Relaxed structures: Ag(001) on SnO2(101) (rutile structure)

The metal film is strained to fit the substrate, and the learned potential PET-MAD placed it. DFT then relaxed the substrate's upper half and the film's two nearest planes, with the rest of the film rigid.

The strained film alone (40 Ag atoms), relaxed in r2SCAN+rVV10:
40
Lattice="-5.7226 0 0 0 -14.2379 0 0 0 28.9838" pbc="T T F"
Ag -4.922 -10.196 17.2
Ag -2.068 -10.201 17.202
Ag -4.927 -7.336 17.235
Ag -2.064 -4.517 17.235
Ag -4.93 -1.652 17.203
Ag -2.061 -1.658 17.2
Ag -2.081 -13.055 17.253
Ag -4.943 -13.036 17.253
Ag -2.07 -7.34 17.253
Ag -4.929 -4.513 17.254
Ag -3.514 -11.618 19.266
Ag -0.647 -11.615 19.266
Ag -3.509 -8.781 19.269
Ag -0.647 -8.785 19.264
Ag -3.504 -5.924 19.276
Ag -0.643 -5.928 19.275
Ag -3.509 -3.067 19.264
Ag -0.648 -3.071 19.269
Ag -3.509 -0.237 19.266
Ag -0.652 -0.234 19.266
Ag -4.939 -13.045 21.344
Ag -2.078 -13.045 21.344
Ag -4.939 -10.198 21.344
Ag -2.078 -10.198 21.344
Ag -4.939 -7.35 21.344
Ag -2.078 -7.35 21.344
Ag -4.939 -4.503 21.344
Ag -2.078 -4.503 21.344
Ag -4.939 -1.655 21.344
Ag -2.078 -1.655 21.344
Ag -3.508 -11.622 23.382
Ag -0.647 -11.622 23.382
Ag -3.508 -8.774 23.382
Ag -0.647 -8.774 23.382
Ag -3.508 -5.926 23.382
Ag -0.647 -5.926 23.382
Ag -3.508 -3.079 23.382
Ag -0.647 -3.079 23.382
Ag -3.508 -0.231 23.382
Ag -0.647 -0.231 23.382

The substrate's slab alone (48 O and 24 Sn atoms), relaxed in r2SCAN+rVV10:
72
Lattice="-5.7226 0 0 0 -14.2379 0 0 0 28.9838" pbc="T T F"
O -4.739 -10.986 5.5
O -1.878 -10.373 5.5
O -4.739 -6.24 5.5
O -1.878 -5.627 5.5
O -4.739 -1.494 5.5
O -1.878 -0.881 5.5
Sn -0.639 -11.682 6.372
Sn -3.501 -9.676 6.372
Sn -0.639 -6.936 6.372
Sn -3.501 -4.93 6.372
Sn -0.639 -2.191 6.372
Sn -3.501 -0.184 6.372
O -5.211 -13.33 7.063
O -2.349 -12.774 7.063
O -5.211 -8.584 7.063
O -2.349 -8.028 7.063
O -5.211 -3.838 7.063
O -2.349 -3.282 7.063
O -0.832 -10.946 8.25
O -3.694 -10.412 8.251
O -0.832 -6.2 8.25
O -3.694 -5.666 8.251
O -0.832 -1.454 8.25
O -3.694 -0.92 8.251
Sn -5.366 -14.193 8.975
Sn -2.504 -11.911 8.975
Sn -5.366 -9.447 8.975
Sn -2.504 -7.165 8.975
Sn -5.366 -4.701 8.975
Sn -2.504 -2.419 8.975
O -1.295 -13.316 9.797
O -4.156 -12.787 9.797
O -1.295 -8.57 9.797
O -4.156 -8.041 9.797
O -1.295 -3.824 9.797
O -4.156 -3.295 9.797
O -2.599 -10.969 10.83
O -5.46 -10.388 10.83
O -2.599 -6.223 10.83
O -5.46 -5.642 10.83
O -2.599 -1.477 10.83
O -5.46 -0.896 10.83
Sn -4.271 -11.819 11.648
Sn -1.41 -9.537 11.648
Sn -4.271 -7.073 11.648
Sn -1.41 -4.792 11.648
Sn -4.271 -2.327 11.648
Sn -1.41 -0.046 11.648
O -3.089 -13.327 12.368
O -0.227 -12.775 12.368
O -3.089 -8.581 12.368
O -0.227 -8.029 12.368
O -3.089 -3.836 12.368
O -0.227 -3.283 12.368
O -4.424 -10.96 13.56
O -1.563 -10.397 13.56
O -4.424 -6.214 13.56
O -1.563 -5.651 13.56
O -4.424 -1.468 13.56
O -1.563 -0.905 13.56
Sn -3.277 -14.055 14.249
Sn -0.416 -12.047 14.249
Sn -3.277 -9.309 14.249
Sn -0.416 -7.302 14.249
Sn -3.277 -4.563 14.249
Sn -0.416 -2.556 14.249
O -4.902 -13.36 15.12
O -2.041 -12.743 15.119
O -4.902 -8.614 15.12
O -2.041 -7.997 15.119
O -4.902 -3.868 15.12
O -2.041 -3.251 15.119

The strained film alone (40 Ag atoms), relaxed in r2SCAN+rVV10:
40
Lattice="-5.7226 0 0 0 -14.2379 0 0 0 28.9838" pbc="T T F"
Ag -4.527 -13.049 17.282
Ag -1.666 -13.049 17.282
Ag -4.527 -10.201 17.282
Ag -1.666 -10.201 17.282
Ag -4.527 -7.354 17.282
Ag -1.666 -7.354 17.282
Ag -4.527 -4.506 17.282
Ag -1.666 -4.506 17.282
Ag -4.527 -1.658 17.282
Ag -1.666 -1.658 17.282
Ag -3.096 -11.626 19.34
Ag -0.235 -11.626 19.34
Ag -3.096 -8.778 19.34
Ag -0.235 -8.778 19.34
Ag -3.096 -5.931 19.34
Ag -0.235 -5.931 19.34
Ag -3.096 -3.083 19.34
Ag -0.235 -3.083 19.34
Ag -3.096 -0.235 19.34
Ag -0.235 -0.235 19.34
Ag -4.526 -13.049 21.445
Ag -1.665 -13.049 21.445
Ag -4.526 -10.202 21.445
Ag -1.665 -10.202 21.445
Ag -4.526 -7.354 21.445
Ag -1.665 -7.354 21.445
Ag -4.526 -4.507 21.445
Ag -1.665 -4.507 21.445
Ag -4.526 -1.659 21.445
Ag -1.665 -1.659 21.445
Ag -3.096 -11.626 23.483
Ag -0.234 -11.626 23.483
Ag -3.096 -8.778 23.483
Ag -0.234 -8.778 23.483
Ag -3.096 -5.931 23.483
Ag -0.234 -5.931 23.483
Ag -3.096 -3.083 23.483
Ag -0.234 -3.083 23.483
Ag -3.096 -0.235 23.483
Ag -0.234 -0.235 23.483
